Relaxed structures: Fm-3m Li2O(111) on Fd-3m Ge(100)

9 cells of Li2O(111) on 5 of Ge(100), with [1-21] along [001]; the film is strained by +1.2% and −2.6% in the plane and +0.5% along its normal. The learned potential PET-MAD placed the film on the substrate, for up to three pairs of terminations. DFT then relaxed up to 6 Å on each side of the interface, with the rest of the substrate held and the rest of the film rigid, and the same atoms of each slab alone.

The interface (80 Ge, 10 H, 126 Li and 63 O atoms), relaxed in r2SCAN+rVV10:
279
Lattice="4.0008 4.0008 0 -12.0024 8.0016 0 0 0 56" pbc="T T F"
H -2.807 2.016 7.272
H -1.188 2.007 7.277
H 1.194 2.016 7.272
H -6.807 6.016 7.272
H -5.189 6.008 7.277
H -2.807 6.016 7.272
H -1.188 6.008 7.277
H -9.19 10.009 7.277
H -6.807 10.017 7.272
H -5.189 10.009 7.277
Ge 0.005 2.009 8.216
Ge -7.996 6.01 8.216
Ge -3.996 6.01 8.216
Ge 0.005 6.01 8.216
Ge -7.996 10.011 8.216
Ge 0.003 0.008 9.594
Ge -3.997 4.009 9.594
Ge 0.003 4.009 9.594
Ge -7.998 8.01 9.594
Ge -3.997 8.01 9.594
Ge -5.998 4.005 11.003
Ge -1.997 4.005 11.003
Ge 2.004 4.005 11.003
Ge -9.999 8.006 11.003
Ge -5.998 8.006 11.003
Ge -1.999 2.005 12.424
Ge 2.001 2.005 12.424
Ge -6 6.005 12.424
Ge -1.999 6.005 12.424
Ge -6 10.006 12.424
Ge 0 2 13.84
Ge -8.002 6.001 13.84
Ge -4.001 6.001 13.84
Ge 0 6.001 13.84
Ge -8.002 10.002 13.84
Ge 0 0 15.255
Ge -4.001 4.001 15.255
Ge 0 4.001 15.255
Ge -8.002 8.002 15.255
Ge -4.001 8.002 15.255
Ge -6.001 4.001 16.669
Ge -2 4.001 16.669
Ge 2 4.001 16.669
Ge -10.002 8.002 16.669
Ge -6.001 8.002 16.669
Ge -2 2 18.084
Ge 2 2 18.084
Ge -6.001 6.001 18.084
Ge -2 6.001 18.084
Ge -6.001 10.002 18.084
Ge 0 2 19.498
Ge -8.002 6.001 19.498
Ge -4.001 6.001 19.498
Ge 0 6.001 19.498
Ge -8.002 10.002 19.498
Ge 0 0 20.913
Ge -4.001 4.001 20.913
Ge 0 4.001 20.913
Ge -8.002 8.002 20.913
Ge -4.001 8.002 20.913
Ge -6.001 4.001 22.328
Ge -2 4.001 22.328
Ge 2 4.001 22.328
Ge -10.002 8.002 22.328
Ge -6.001 8.002 22.328
Ge -2 2 23.742
Ge 2 2 23.742
Ge -6.001 6.001 23.742
Ge -2 6.001 23.742
Ge -6.001 10.002 23.742
Ge -7.998 6.045 25.113
Ge -0.012 5.976 25.102
Ge -8.007 9.981 25.144
Ge 0.005 2.034 25.209
Ge -3.985 5.978 25.2
Ge -3.962 8.079 26.517
Ge -3.943 3.899 26.577
Ge 3.938 3.958 26.551
Ge 0.011 4.092 26.621
Ge -7.998 7.99 26.585
Ge -1.998 7.923 27.976
Ge -10.032 7.982 27.95
Ge -5.944 8.139 27.996
Ge -1.978 3.983 28.072
Ge 2.001 4.003 28.072
Ge -5.099 6.023 28.895
Ge -6.721 10.07 29.326
Ge -1.1 2.002 29.429
Ge 1.598 1.951 29.363
Ge -2.634 5.995 29.381
O -1.534 2.082 31.231
Li -2.027 4.104 31.378
Li 1.051 4.635 31.351
Li -1.166 7.017 31.537
Li -8.662 10.445 31.487
Li 0.449 1.64 31.598
Li -7.297 5.233 31.597
Li -9.528 7.536 31.631
Li -6.44 8.346 31.603
Li -4.144 6.138 31.665
O -3.699 4.341 32.344
O -0.603 5.236 32.309
O -5.944 6.577 32.295
O -5.075 9.713 32.28
O 1.579 3.055 32.423
O -2.84 7.497 32.389
O -11.286 7.962 32.401
O -8.18 8.8 32.389
Li -3.374 2.584 32.854
Li 2.96 4.202 32.94
Li -6.865 10.156 32.942
Li -0.081 3.603 33.003
Li -5.507 4.794 32.961
Li -2.388 5.702 32.986
Li -7.737 7.026 32.955
Li -4.628 7.935 32.952
Li -9.918 9.261 33.047
Li 1.618 3.025 34.343
Li -3.719 4.371 34.283
Li -0.622 5.298 34.305
Li -5.94 6.595 34.292
Li -2.842 7.503 34.307
Li -11.256 7.925 34.318
Li -8.133 8.808 34.317
Li -5.064 9.714 34.294
Li -1.491 2.151 34.568
O -3.252 2.579 34.943
O -0.19 3.473 34.969
O 2.938 4.396 34.97
O -5.48 4.822 34.985
O -2.371 5.715 34.989
O -7.713 7.036 34.979
O -4.613 7.938 34.977
O -9.93 9.277 35.018
O -6.825 10.164 34.993
Li -1.958 3.987 35.649
Li 1.138 4.794 35.644
Li -7.273 5.272 35.632
Li -4.164 6.161 35.63
Li -1.058 7.063 35.633
Li -9.48 7.483 35.642
Li -6.373 8.376 35.639
Li -8.588 10.59 35.641
Li 0.332 1.686 35.662
Li -3.259 2.611 36.963
Li -0.147 3.5 36.963
Li 2.965 4.389 36.963
Li -5.481 4.834 36.963
Li -2.37 5.723 36.963
Li -7.704 7.057 36.963
Li -4.592 7.946 36.963
Li -9.927 9.279 36.963
Li -6.815 10.168 36.963
O 0.298 1.722 37.625
O -1.925 3.945 37.625
O 1.187 4.834 37.625
O -7.259 5.278 37.625
O -4.148 6.167 37.625
O -1.036 7.056 37.625
O -9.482 7.501 37.625
O -6.37 8.39 37.625
O -8.593 10.613 37.625
Li -1.481 2.166 38.287
Li 1.631 3.055 38.287
Li -3.704 4.389 38.287
Li -0.592 5.278 38.287
Li -5.926 6.612 38.287
Li -2.815 7.501 38.287
Li -11.261 7.945 38.287
Li -8.149 8.834 38.287
Li -5.037 9.723 38.287
Li 0.298 1.722 39.611
Li -1.925 3.945 39.611
Li 1.187 4.834 39.611
Li -7.259 5.279 39.611
Li -4.148 6.168 39.611
Li -1.036 7.057 39.611
Li -9.482 7.501 39.611
Li -6.37 8.39 39.611
Li -8.593 10.613 39.611
O -1.481 2.166 40.274
O 1.631 3.055 40.274
O -3.703 4.389 40.274
O -0.591 5.278 40.274
O -5.926 6.612 40.274
O -2.814 7.501 40.274
O -11.26 7.945 40.274
O -8.149 8.834 40.274
O -5.037 9.723 40.274
Li -3.259 2.611 40.936
Li -0.147 3.5 40.936
Li 2.964 4.389 40.936
Li -5.482 4.833 40.936
Li -2.37 5.722 40.936
Li -7.705 7.056 40.936
Li -4.593 7.945 40.936
Li -9.927 9.279 40.936
Li -6.815 10.168 40.936
Li -1.481 2.167 42.259
Li 1.631 3.056 42.259
Li -3.703 4.389 42.259
Li -0.591 5.279 42.259
Li -5.926 6.612 42.259
Li -2.814 7.501 42.259
Li -11.26 7.946 42.259
Li -8.149 8.835 42.259
Li -5.037 9.724 42.259
O -3.259 2.611 42.922
O -0.147 3.5 42.922
O 2.965 4.389 42.922
O -5.481 4.834 42.922
O -2.37 5.723 42.922
O -7.704 7.056 42.922
O -4.592 7.945 42.922
O -9.927 9.279 42.922
O -6.815 10.168 42.922
Li 0.297 1.722 43.584
Li -1.926 3.944 43.584
Li 1.186 4.833 43.584
Li -7.26 5.278 43.584
Li -4.148 6.167 43.584
Li -1.037 7.056 43.584
Li -9.483 7.501 43.584
Li -6.371 8.39 43.584
Li -8.594 10.612 43.584
Li -3.249 2.619 44.89
Li -0.137 3.508 44.89
Li 2.974 4.397 44.89
Li -5.472 4.842 44.89
Li -2.36 5.731 44.89
Li -7.695 7.064 44.89
Li -4.583 7.954 44.89
Li -9.917 9.287 44.89
Li -6.805 10.176 44.89
O 0.312 1.731 45.539
O -1.91 3.953 45.539
O 1.201 4.842 45.539
O -7.245 5.287 45.539
O -4.133 6.176 45.539
O -1.021 7.065 45.539
O -9.467 7.509 45.539
O -6.356 8.399 45.539
O -8.578 10.621 45.539
Li -1.469 2.176 46.201
Li 1.642 3.065 46.201
Li -3.692 4.399 46.201
Li -0.58 5.288 46.201
Li -5.915 6.621 46.201
Li -2.803 7.511 46.201
Li -11.249 7.955 46.201
Li -8.137 8.844 46.201
Li -5.026 9.733 46.201
Li 0.322 1.744 47.515
Li -1.901 3.966 47.515
Li 1.211 4.856 47.515
Li -7.235 5.3 47.515
Li -4.124 6.189 47.515
Li -1.012 7.078 47.515
Li -9.458 7.523 47.515
Li -6.346 8.412 47.515
Li -8.569 10.634 47.515
O -1.457 2.188 48.177
O 1.655 3.077 48.177
O -3.679 4.411 48.177
O -0.568 5.3 48.177
O -5.902 6.633 48.177
O -2.79 7.522 48.177
O -11.236 7.967 48.177
O -8.125 8.856 48.177
O -5.013 9.745 48.177
Li -3.228 2.64 48.81
Li -0.116 3.529 48.81
Li 2.996 4.418 48.81
Li -5.451 4.862 48.81
Li -2.339 5.751 48.81
Li -7.673 7.085 48.81
Li -4.561 7.974 48.81
Li -9.896 9.308 48.81
Li -6.784 10.197 48.81

The strained slab of Fm-3m Li2O(111) alone (126 Li and 63 O atoms), relaxed in r2SCAN+rVV10:
189
Lattice="4.0008 4.0008 0 -12.0024 8.0016 0 0 0 30.24" pbc="T T F"
Li 0.251 1.697 6.56
Li -1.972 3.919 6.559
Li 1.139 4.808 6.56
Li -7.307 5.253 6.56
Li -4.195 6.142 6.56
Li -1.083 7.031 6.561
Li -9.529 7.476 6.56
Li -6.418 8.364 6.56
Li -8.64 10.587 6.56
O -1.519 2.15 7.192
O 1.593 3.039 7.192
O -3.742 4.372 7.192
O -0.63 5.261 7.192
O -5.964 6.595 7.192
O -2.853 7.484 7.192
O -11.299 7.929 7.192
O -8.187 8.818 7.192
O -5.075 9.707 7.192
Li -3.295 2.596 7.859
Li -0.184 3.485 7.86
Li 2.928 4.374 7.859
Li -5.518 4.819 7.859
Li -2.406 5.707 7.86
Li -7.741 7.041 7.859
Li -4.629 7.931 7.859
Li -9.963 9.264 7.859
Li -6.851 10.154 7.859
Li -1.508 2.161 9.178
Li 1.604 3.05 9.177
Li -3.731 4.383 9.177
Li -0.618 5.274 9.178
Li -5.953 6.607 9.178
Li -2.842 7.496 9.178
Li -11.288 7.94 9.177
Li -8.176 8.829 9.178
Li -5.064 9.718 9.178
O -3.284 2.607 9.839
O -0.173 3.497 9.839
O 2.939 4.386 9.839
O -5.507 4.83 9.839
O -2.395 5.719 9.839
O -7.73 7.053 9.839
O -4.618 7.942 9.839
O -9.952 9.276 9.839
O -6.841 10.165 9.839
Li 0.274 1.72 10.5
Li -1.95 3.943 10.5
Li 1.162 4.831 10.5
Li -7.284 5.276 10.5
Li -4.172 6.165 10.5
Li -1.061 7.054 10.501
Li -9.507 7.499 10.5
Li -6.395 8.388 10.501
Li -8.617 10.611 10.501
Li -3.273 2.619 11.812
Li -0.162 3.508 11.812
Li 2.95 4.397 11.812
Li -5.496 4.842 11.812
Li -2.384 5.731 11.812
Li -7.719 7.065 11.812
Li -4.607 7.954 11.812
Li -9.941 9.287 11.812
Li -6.83 10.176 11.812
O 0.283 1.73 12.475
O -1.94 3.953 12.475
O 1.172 4.842 12.475
O -7.274 5.286 12.475
O -4.162 6.175 12.475
O -1.051 7.064 12.475
O -9.497 7.509 12.475
O -6.385 8.398 12.475
O -8.608 10.621 12.475
Li -1.496 2.174 13.137
Li 1.616 3.063 13.137
Li -3.718 4.397 13.137
Li -0.607 5.286 13.137
Li -5.941 6.62 13.137
Li -2.829 7.509 13.137
Li -11.276 7.953 13.137
Li -8.164 8.842 13.137
Li -5.052 9.731 13.137
Li 0.283 1.73 14.46
Li -1.94 3.953 14.46
Li 1.172 4.842 14.46
Li -7.274 5.287 14.46
Li -4.162 6.176 14.46
Li -1.051 7.065 14.46
Li -9.497 7.509 14.46
Li -6.385 8.398 14.46
Li -8.608 10.621 14.46
O -1.495 2.174 15.123
O 1.617 3.063 15.123
O -3.718 4.397 15.123
O -0.606 5.286 15.123
O -5.941 6.62 15.123
O -2.829 7.509 15.123
O -11.275 7.953 15.123
O -8.163 8.842 15.123
O -5.052 9.732 15.123
Li -3.274 2.619 15.785
Li -0.162 3.508 15.785
Li 2.95 4.397 15.785
Li -5.497 4.841 15.785
Li -2.385 5.73 15.785
Li -7.719 7.064 15.785
Li -4.608 7.953 15.785
Li -9.942 9.287 15.785
Li -6.83 10.176 15.785
Li -1.495 2.175 17.109
Li 1.616 3.064 17.109
Li -3.718 4.397 17.109
Li -0.606 5.287 17.109
Li -5.941 6.62 17.109
Li -2.829 7.509 17.109
Li -11.275 7.954 17.109
Li -8.163 8.843 17.109
Li -5.052 9.732 17.109
O -3.273 2.619 17.771
O -0.162 3.508 17.771
O 2.95 4.397 17.771
O -5.496 4.842 17.771
O -2.384 5.731 17.771
O -7.719 7.064 17.771
O -4.607 7.953 17.771
O -9.941 9.287 17.771
O -6.83 10.176 17.771
Li 0.282 1.73 18.433
Li -1.94 3.952 18.433
Li 1.171 4.841 18.433
Li -7.275 5.286 18.433
Li -4.163 6.175 18.433
Li -1.051 7.064 18.433
Li -9.497 7.509 18.433
Li -6.386 8.398 18.433
Li -8.608 10.62 18.433
Li -3.264 2.627 19.74
Li -0.152 3.516 19.74
Li 2.96 4.405 19.74
Li -5.487 4.85 19.74
Li -2.375 5.739 19.74
Li -7.709 7.072 19.74
Li -4.597 7.962 19.74
Li -9.932 9.295 19.74
Li -6.82 10.184 19.74
O 0.297 1.739 20.389
O -1.925 3.961 20.389
O 1.187 4.85 20.389
O -7.259 5.295 20.389
O -4.148 6.184 20.389
O -1.036 7.073 20.389
O -9.482 7.517 20.389
O -6.37 8.407 20.389
O -8.593 10.629 20.389
Li -1.484 2.184 21.051
Li 1.628 3.073 21.051
Li -3.707 4.407 21.051
Li -0.595 5.296 21.051
Li -5.929 6.629 21.051
Li -2.818 7.519 21.051
Li -11.264 7.963 21.051
Li -8.152 8.852 21.051
Li -5.04 9.741 21.051
Li 0.307 1.752 22.364
Li -1.916 3.974 22.364
Li 1.196 4.864 22.364
Li -7.25 5.308 22.364
Li -4.138 6.197 22.364
Li -1.027 7.086 22.364
Li -9.473 7.531 22.364
Li -6.361 8.42 22.364
Li -8.584 10.642 22.364
O -1.471 2.196 23.027
O 1.64 3.085 23.027
O -3.694 4.419 23.027
O -0.582 5.308 23.027
O -5.917 6.641 23.027
O -2.805 7.53 23.027
O -11.251 7.975 23.027
O -8.139 8.864 23.027
O -5.028 9.753 23.027
Li -3.243 2.648 23.659
Li -0.131 3.537 23.659
Li 2.981 4.426 23.659
Li -5.465 4.87 23.659
Li -2.353 5.76 23.659
Li -7.688 7.093 23.659
Li -4.576 7.982 23.659
Li -9.911 9.316 23.659
Li -6.799 10.205 23.659
